Relaxed structures: GaAs/InP on In0.75Ga0.25P(001)

Each layer is strained to the substrate's lattice, and an alloy is one quasirandom cell.

Bulk InP, strained in its (001) plane (InP), relaxed in r2SCAN+rVV10:
{"group": "I-4m2", "cell": {"a": 4.082, "c": 6.011}, "sites": [["In", "2d", 0, 0.5, 0.75], ["P", "2b", 0, 0, 0.5]]}

A superlattice of the two layers (6 As, 6 Ga, 6 In and 6 P atoms), relaxed in r2SCAN:
24
Lattice="4.0821 0 0 0 4.0821 0 0 0 34.644" pbc="T T T"
Ga 0 0 0.691
As 2.041 0 2.076
Ga 2.041 2.041 3.459
As 0 2.041 4.845
Ga 0 0 6.231
As 2.041 0 7.616
Ga 2.041 2.041 9.001
As 0 2.041 10.386
Ga 0 0 11.772
As 2.041 0 13.156
Ga 2.041 2.041 14.542
As 0 2.041 15.914
In 0 0 17.527
P 2.041 0 19.028
In 2.041 2.041 20.531
P 0 2.041 22.032
In 0 0 23.534
P 2.041 0 25.036
In 2.041 2.041 26.538
P 0 2.041 28.04
In 0 0 29.542
P 2.041 0 31.044
In 2.041 2.041 32.545
P 0 2.041 34.059
